Relaxed structures from a DFT study of SnEt4 adsorbed on α-cristobalite SiO2(101) with 4.9 single silanols per nm²

They can include metastable forms and reference structures, such as a clean host or a free molecule. Learned potentials proposed many of the starting structures, and made any amorphous part.

A slab (C8H36O64Si32Sn), relaxed in r2SCAN+rVV10 with the first 40 atoms held:
141
Lattice="12.8567 0 0 -2.0524 12.6918 0 0 0 32" pbc="T T F"
H 7.08 2.814 5
H 3.353 5.987 5
H -0.375 9.16 5
H 8.755 12.333 5
H 1.73 0.184 5.474
H 10.859 3.357 5.474
H 7.132 6.53 5.474
H 3.405 9.703 5.474
O 5.86 1.102 6.332
O 2.133 4.275 6.332
O 11.262 7.448 6.332
O 7.535 10.621 6.332
Si 6.589 2.542 6.355
Si 2.862 5.715 6.355
Si -0.866 8.888 6.355
Si 8.264 12.061 6.355
Si 2.254 0.294 6.843
O 9.267 0.518 6.773
Si 11.383 3.467 6.843
O 5.539 3.691 6.773
Si 7.656 6.64 6.843
O 1.812 6.864 6.773
Si 3.929 9.813 6.843
O 10.941 10.037 6.773
O 0 2.816 6.898
O 9.129 5.989 6.898
O 5.402 9.162 6.898
O 1.675 12.335 6.898
Si 5.232 0.017 7.345
O 2.383 1.84 7.29
Si 1.505 3.19 7.345
O 11.512 5.013 7.29
Si 10.634 6.363 7.345
O 7.785 8.186 7.29
Si 6.907 9.536 7.345
O 4.058 11.358 7.29
O 7.806 2.577 7.414
O 4.078 5.75 7.414
O 0.351 8.923 7.414
O 9.48 12.096 7.414
Si 9.105 1.721 7.85
Si 5.373 4.89 7.85
O 10.409 2.673 7.865
O 6.679 5.843 7.865
Si 1.652 8.065 7.853
O 2.953 9.022 7.863
Si 10.78 11.238 7.854
O -0.774 12.193 7.864
O 5.257 0.663 8.82
O 1.531 3.842 8.818
O 10.668 6.982 8.834
O 6.918 10.163 8.835
O 5.145 4.3 9.335
O 8.906 1.163 9.354
O 1.47 7.492 9.351
O 10.592 10.677 9.359
O 0.096 2.154 10.211
O 1.769 11.667 10.226
Si 4.588 0.401 10.259
Si 0.864 3.583 10.258
O 9.168 5.355 10.254
Si 10.005 6.744 10.282
O 5.497 8.497 10.284
Si 6.273 9.917 10.292
O 3.554 1.591 10.601
O -0.167 4.772 10.607
O 9.006 7.973 10.599
O 5.262 11.128 10.645
Si 9.39 1.37 10.883
Si 5.647 4.486 10.862
Si 1.946 7.692 10.888
Si 11.076 10.876 10.893
O 7.119 3.851 11.037
O 10.866 0.762 11.108
O 3.416 7.075 11.129
O -0.305 10.274 11.126
O 5.787 6.047 11.245
O 9.503 2.929 11.297
O 2.067 9.257 11.272
O -1.674 12.44 11.288
O 5.752 0.431 11.381
Si 12.412 1.133 11.351
O 2.025 3.596 11.382
Si 8.637 4.294 11.358
O 11.156 6.734 11.416
Si 4.965 7.431 11.394
O 7.447 9.942 11.41
Si 1.243 10.638 11.371
Si 3.332 2.718 11.746
O 8.356 0.573 11.838
O 4.615 3.7 11.831
Si -0.363 5.889 11.773
O 0.884 6.917 11.823
Si 8.772 9.08 11.758
O 10.037 10.084 11.845
Si 5.022 12.277 11.761
O -0.254 1.852 12.806
O 8.799 5.022 12.806
O 1.46 11.342 12.828
O 5.179 8.056 12.878
H 0.648 1.841 13.16
O 2.967 1.999 13.161
H -0.496 4.207 13.23
O -0.552 5.169 13.211
H 6.085 8.047 13.212
O 8.451 8.335 13.17
H 2.35 11.27 13.198
O 4.655 11.635 13.209
H 3.286 1.101 13.305
H 8.826 7.455 13.295
H 9.208 4.506 13.512
H 8.314 12.271 13.485
H 5.264 11.004 13.602
H 10.202 2.724 13.807
H 8.12 1.409 14.422
H 7.149 10.256 14.424
H 9.458 11.32 14.413
H -1.039 12.628 14.427
H 7.743 3.121 14.497
C 8.553 11.926 14.494
C 9.868 2.638 14.846
C 8.369 2.339 14.939
C 7.402 11.104 15.072
H 6.504 11.711 15.221
H 0.551 2.294 15.348
H 10.134 3.563 15.367
C 1.169 0.209 15.474
H 2.234 0.428 15.601
Sn 11.027 1 15.694
C 0.298 1.388 15.904
H 8.051 2.229 15.978
H 7.654 10.679 16.046
H -1.1 12.006 16.062
H 0.468 1.622 16.958
H 9.234 0.243 17.604
C 10.262 0.604 17.69
H 9.127 11.329 17.924
H 10.216 1.554 18.229
C 9.077 12.289 18.444
H 10.104 12.645 18.554
H 8.695 12.09 19.45

A slab (C8H36O64Si32Sn), relaxed in r2SCAN+rVV10 with the first 40 atoms held:
141
Lattice="12.8567 0 0 -2.0524 12.6918 0 0 0 32" pbc="T T F"
H 7.08 2.814 5
H 3.353 5.987 5
H -0.375 9.16 5
H 8.755 12.333 5
H 1.73 0.184 5.474
H 10.859 3.357 5.474
H 7.132 6.53 5.474
H 3.405 9.703 5.474
O 5.86 1.102 6.332
O 2.133 4.275 6.332
O 11.262 7.448 6.332
O 7.535 10.621 6.332
Si 6.589 2.542 6.355
Si 2.862 5.715 6.355
Si -0.866 8.888 6.355
Si 8.264 12.061 6.355
Si 2.254 0.294 6.843
O 9.267 0.518 6.773
Si 11.383 3.467 6.843
O 5.539 3.691 6.773
Si 7.656 6.64 6.843
O 1.812 6.864 6.773
Si 3.929 9.813 6.843
O 10.941 10.037 6.773
O 0 2.816 6.898
O 9.129 5.989 6.898
O 5.402 9.162 6.898
O 1.675 12.335 6.898
Si 5.232 0.017 7.345
O 2.383 1.84 7.29
Si 1.505 3.19 7.345
O 11.512 5.013 7.29
Si 10.634 6.363 7.345
O 7.785 8.186 7.29
Si 6.907 9.536 7.345
O 4.058 11.358 7.29
O 7.806 2.577 7.414
O 4.078 5.75 7.414
O 0.351 8.923 7.414
O 9.48 12.096 7.414
Si 9.107 1.72 7.852
O 10.407 2.677 7.863
Si 5.377 4.893 7.854
O 6.68 5.847 7.863
Si 1.651 8.065 7.852
O 2.952 9.022 7.862
Si 10.779 11.236 7.854
O -0.777 12.195 7.863
O 5.25 0.649 8.828
O 1.515 3.818 8.832
O 10.646 6.999 8.827
O 6.935 10.172 8.824
O 8.933 1.157 9.358
O 5.192 4.329 9.36
O 1.473 7.49 9.354
O 10.608 10.649 9.352
O -0.012 2.204 10.248
O 5.41 8.537 10.221
Si 6.218 9.943 10.243
O 1.656 11.726 10.229
Si 4.536 0.427 10.252
Si 0.813 3.599 10.263
O 9.147 5.367 10.251
Si 9.95 6.776 10.259
O 5.187 11.148 10.541
O 3.529 1.647 10.569
O -0.198 4.814 10.589
O 8.92 7.977 10.582
Si 8.963 1.672 10.896
Si 5.235 4.859 10.893
Si 1.51 8.032 10.883
Si 10.63 11.186 10.883
O 8.145 3.055 11.027
O 4.405 6.235 11.022
O 0.669 9.403 10.986
O 9.791 12.56 10.962
O 5.672 0.407 11.403
Si 11.969 1.421 11.376
O 10.455 1.986 11.43
O 1.958 3.59 11.408
Si 8.245 4.625 11.385
O 6.734 5.19 11.388
O 11.101 6.788 11.396
Si 4.515 7.806 11.369
O 3.006 8.378 11.382
O 7.351 9.945 11.397
Si 0.776 10.966 11.37
O -0.736 11.529 11.402
Si 3.288 2.733 11.747
Si 8.671 9.076 11.748
Si 4.944 12.226 11.727
O 8.268 0.53 11.807
O 4.561 3.727 11.835
Si -0.437 5.918 11.751
O 0.844 6.903 11.832
O 9.95 10.064 11.832
O -0.24 1.692 12.838
O 5.139 8.169 12.827
O 1.413 11.282 12.83
O 8.842 4.979 12.855
H 0.71 1.574 12.971
H 9.779 4.83 13.044
H 6.081 8.026 12.989
H 2.359 11.144 12.974
O 4.601 11.445 13.112
O 2.945 1.989 13.15
O -0.8 5.208 13.164
O 8.31 8.34 13.152
H 5.027 10.597 13.282
H 3.455 1.214 13.407
H 8.765 7.522 13.381
H 7.972 12.321 13.39
H 7.232 2.319 13.513
H -0.331 4.418 13.451
H 10.588 3.092 14.041
H 6.495 0.992 14.396
C 7.087 1.905 14.513
C 7.823 12.172 14.461
H 7.081 11.375 14.567
H 9.548 10.864 14.736
H 5.375 3.161 15.01
H 9.888 12.568 15.02
C 10.477 2.9 15.111
C 9.133 11.789 15.147
Sn 9.025 1.297 15.308
H 11.439 2.501 15.444
C 6.362 2.907 15.409
H 6.92 3.841 15.5
H 9.168 4.591 15.533
H 10.875 4.944 15.78
C 10.111 4.166 15.883
H 8.998 11.634 16.22
H 6.215 2.518 16.419
H 9.997 3.964 16.95
H 6.033 11.51 17.184
H 4.691 12.643 17.152
C 8.69 0.899 17.415
C 5.657 12.438 17.621
H 9.653 0.681 17.884
H 8.317 1.814 17.882
H 5.467 12.242 18.68

A slab (C8H36O64Si32Sn), relaxed in r2SCAN+rVV10 with the first 40 atoms held:
141
Lattice="12.8567 0 0 -2.0524 12.6918 0 0 0 32" pbc="T T F"
H 7.08 2.814 5
H 3.353 5.987 5
H -0.375 9.16 5
H 8.755 12.333 5
H 1.73 0.184 5.474
H 10.859 3.357 5.474
H 7.132 6.53 5.474
H 3.405 9.703 5.474
O 5.86 1.102 6.332
O 2.133 4.275 6.332
O 11.262 7.448 6.332
O 7.535 10.621 6.332
Si 6.589 2.542 6.355
Si 2.862 5.715 6.355
Si -0.866 8.888 6.355
Si 8.264 12.061 6.355
Si 2.254 0.294 6.843
O 9.267 0.518 6.773
Si 11.383 3.467 6.843
O 5.539 3.691 6.773
Si 7.656 6.64 6.843
O 1.812 6.864 6.773
Si 3.929 9.813 6.843
O 10.941 10.037 6.773
O 0 2.816 6.898
O 9.129 5.989 6.898
O 5.402 9.162 6.898
O 1.675 12.335 6.898
Si 5.232 0.017 7.345
O 2.383 1.84 7.29
Si 1.505 3.19 7.345
O 11.512 5.013 7.29
Si 10.634 6.363 7.345
O 7.785 8.186 7.29
Si 6.907 9.536 7.345
O 4.058 11.358 7.29
O 7.806 2.577 7.414
O 4.078 5.75 7.414
O 0.351 8.923 7.414
O 9.48 12.096 7.414
Si 10.775 11.238 7.848
Si 9.108 1.72 7.852
O 10.408 2.677 7.863
Si 5.378 4.89 7.852
O 6.679 5.847 7.863
Si 1.651 8.066 7.851
O 2.952 9.021 7.865
O -0.773 12.187 7.866
O 5.26 0.629 8.838
O 1.534 3.83 8.825
O 10.671 7.007 8.822
O 6.907 10.176 8.828
O 5.188 4.3 9.345
O 10.534 10.662 9.335
O 8.939 1.151 9.352
O 1.457 7.497 9.351
O 0.135 2.121 10.237
O 9.205 5.329 10.204
Si 4.619 0.396 10.297
Si 0.881 3.558 10.269
Si 9.993 6.743 10.256
O 5.472 8.523 10.266
Si 6.261 9.939 10.287
O 1.753 11.684 10.295
O 3.607 1.614 10.621
O -0.162 4.741 10.616
O 8.972 7.941 10.598
O 5.258 11.147 10.657
Si 9.43 1.368 10.882
Si 5.679 4.517 10.874
Si 1.935 7.68 10.886
Si 11.053 10.831 10.856
O -0.336 10.176 10.993
O 10.9 0.75 11.124
O 7.152 3.903 11.11
O 3.408 7.072 11.116
O 5.796 6.085 11.226
O 9.553 2.937 11.254
O 2.028 9.237 11.317
O -1.65 12.386 11.268
O 5.769 0.402 11.428
Si 12.453 1.09 11.375
O 2.044 3.598 11.394
Si 8.694 4.297 11.352
O 11.149 6.74 11.39
Si 4.954 7.454 11.375
O 7.444 9.934 11.389
Si 1.176 10.609 11.354
Si -0.388 5.879 11.748
Si 8.75 9.059 11.75
O 8.375 0.613 11.833
Si 3.369 2.744 11.758
O 4.636 3.743 11.841
O 0.884 6.876 11.82
O 10.029 10.048 11.831
Si 5.074 12.283 11.809
O -0.169 1.774 12.837
O 8.9 5.01 12.807
O 1.312 11.331 12.81
O 5.128 8.076 12.862
H 0.739 1.742 13.168
O 3.018 2.03 13.181
H 9.792 4.946 13.175
O -0.715 5.178 13.182
H 6.024 8.256 13.174
O 8.433 8.334 13.171
H -0.345 4.301 13.337
H 8.694 7.411 13.262
O 4.985 11.656 13.293
H 3.471 1.203 13.377
H -0.219 8.778 13.371
H 2.357 5.792 13.494
H 4.308 11.001 13.493
H 1.157 10.775 13.58
H 3.211 9.287 13.9
H 3.754 6.297 14.425
C -0.466 8.676 14.431
H 10.672 10.017 14.388
C 2.836 5.706 14.469
H -1.075 7.771 14.505
H 3.13 4.66 14.601
H -0.689 10.821 14.843
C -1.251 9.885 14.94
C 3.021 9.493 14.958
H 2.74 10.547 15.062
H 5.117 9.803 15.507
H 0.985 5.592 15.599
C 1.914 6.168 15.596
Sn 1.334 8.26 15.593
H 4.558 8.145 15.699
C 4.26 9.19 15.801
H -1.506 9.782 15.996
H 2.385 6.002 16.569
H 4.077 9.375 16.862
H 0.386 10.941 17.274
C 0.932 8.859 17.642
H 2.09 10.709 17.637
H -0.076 8.525 17.9
C 1.084 10.36 17.882
H 1.617 8.297 18.283
H 0.897 10.626 18.926

A slab (C8H36O64Si32Sn), relaxed in r2SCAN+rVV10 with the first 40 atoms held:
141
Lattice="12.8567 0 0 -2.0524 12.6918 0 0 0 32" pbc="T T F"
H 7.08 2.814 5
H 3.353 5.987 5
H -0.375 9.16 5
H 8.755 12.333 5
H 1.73 0.184 5.474
H 10.859 3.357 5.474
H 7.132 6.53 5.474
H 3.405 9.703 5.474
O 5.86 1.102 6.332
O 2.133 4.275 6.332
O 11.262 7.448 6.332
O 7.535 10.621 6.332
Si 6.589 2.542 6.355
Si 2.862 5.715 6.355
Si -0.866 8.888 6.355
Si 8.264 12.061 6.355
Si 2.254 0.294 6.843
O 9.267 0.518 6.773
Si 11.383 3.467 6.843
O 5.539 3.691 6.773
Si 7.656 6.64 6.843
O 1.812 6.864 6.773
Si 3.929 9.813 6.843
O 10.941 10.037 6.773
O 0 2.816 6.898
O 9.129 5.989 6.898
O 5.402 9.162 6.898
O 1.675 12.335 6.898
Si 5.232 0.017 7.345
O 2.383 1.84 7.29
Si 1.505 3.19 7.345
O 11.512 5.013 7.29
Si 10.634 6.363 7.345
O 7.785 8.186 7.29
Si 6.907 9.536 7.345
O 4.058 11.358 7.29
O 7.806 2.577 7.414
O 4.078 5.75 7.414
O 0.351 8.923 7.414
O 9.48 12.096 7.414
Si 10.777 11.238 7.85
Si 9.107 1.719 7.852
O 10.408 2.676 7.863
Si 5.378 4.891 7.855
O 6.68 5.847 7.864
Si 1.651 8.067 7.852
O 2.954 9.021 7.864
O -0.774 12.189 7.865
O 5.256 0.636 8.834
O 1.529 3.827 8.826
O 10.657 7 8.826
O 6.925 10.177 8.824
O 8.925 1.144 9.35
O 10.547 10.668 9.342
O 5.186 4.323 9.356
O 1.462 7.512 9.358
O 0.086 2.143 10.235
O 9.189 5.332 10.228
O 5.47 8.504 10.228
Si 4.595 0.395 10.283
Si 0.86 3.566 10.265
Si 9.979 6.745 10.262
Si 6.252 9.925 10.263
O 1.728 11.684 10.261
O 3.586 1.615 10.605
O -0.167 4.768 10.601
O 8.962 7.951 10.601
O 5.233 11.126 10.608
Si 9.393 1.354 10.887
Si 5.655 4.525 10.895
Si 1.924 7.706 10.898
Si 11.042 10.855 10.871
O -0.345 10.221 11.049
O 10.866 0.747 11.139
O 7.128 3.919 11.14
O 3.398 7.107 11.147
O 9.51 2.921 11.263
O 5.768 6.091 11.277
O 2.023 9.263 11.326
O -1.675 12.414 11.272
O 5.749 0.402 11.414
Si 12.416 1.111 11.378
O 2.017 3.59 11.395
Si 8.675 4.296 11.373
O 11.135 6.751 11.395
Si 4.949 7.476 11.375
O 7.412 9.936 11.39
Si 1.178 10.64 11.374
Si -0.397 5.893 11.745
Si 8.731 9.074 11.747
O 8.336 0.575 11.825
Si 3.342 2.732 11.755
O 4.605 3.739 11.842
O 0.871 6.896 11.822
O 10.002 10.07 11.829
Si 5.031 12.244 11.771
O -0.207 1.804 12.836
O 8.903 4.99 12.832
O 5.176 8.18 12.829
O 1.317 11.358 12.829
H 0.696 1.753 13.179
O 2.998 1.997 13.167
H 9.802 4.928 13.183
O -0.721 5.17 13.169
H 6.08 8.156 13.174
O 8.385 8.359 13.169
O 4.808 11.533 13.208
H 3.376 1.121 13.309
H -0.352 4.291 13.311
H 8.777 7.496 13.341
H 4.948 10.581 13.268
H -0.375 8.583 13.409
H 2.287 5.661 13.451
H 1.94 10.965 13.452
H 2.977 9.213 13.945
C 2.787 5.6 14.418
H 3.656 6.261 14.366
H 10.588 9.93 14.425
H 3.163 4.578 14.53
H 11.562 7.606 14.539
C -0.641 8.48 14.464
H -0.709 10.622 14.852
C 2.788 9.347 15.015
C -1.342 9.738 14.971
H 2.449 10.376 15.187
H 0.964 5.336 15.57
C 1.85 5.976 15.564
Sn 1.154 8.035 15.61
H 4.441 8.08 15.642
H 4.864 9.789 15.559
C 4.063 9.089 15.817
H 11.259 9.66 16.03
H 2.346 5.825 16.528
H 3.887 9.189 16.89
H 0.246 10.657 17.386
C 0.744 8.553 17.682
H 1.934 10.378 17.781
H -0.274 8.227 17.914
C 0.916 10.04 17.987
H 1.409 7.952 18.307
H 0.709 10.266 19.038

The free adsorbate (C8H20Sn), relaxed in r2SCAN+rVV10:
29
C8H20Sn
Sn 0.136 0.489 -0.103
C 3.143 -0.287 -0.345
C 2.263 0.937 -0.103
H 2.945 -0.736 -1.32
H 4.207 -0.034 -0.315
H 2.973 -1.063 0.405
H 2.445 1.701 -0.864
H 2.497 1.398 0.861
C 0.412 -0.995 2.593
C -0.481 0.053 1.931
H 0.407 -1.937 2.039
H 1.451 -0.66 2.645
H 0.094 -1.22 3.615
H -0.465 0.989 2.496
H -1.522 -0.281 1.909
C -2.475 1.815 -1.135
C -1.007 2.157 -0.888
H -3.035 2.673 -1.519
H -2.972 1.489 -0.218
H -2.58 1.008 -1.863
H -0.525 2.483 -1.813
H -0.915 2.985 -0.18
C -1.508 -2.039 -0.837
C -0.255 -1.291 -1.288
H -2.402 -1.416 -0.91
H -1.43 -2.363 0.203
H -1.687 -2.933 -1.442
H 0.623 -1.938 -1.221
H -0.338 -0.988 -2.335
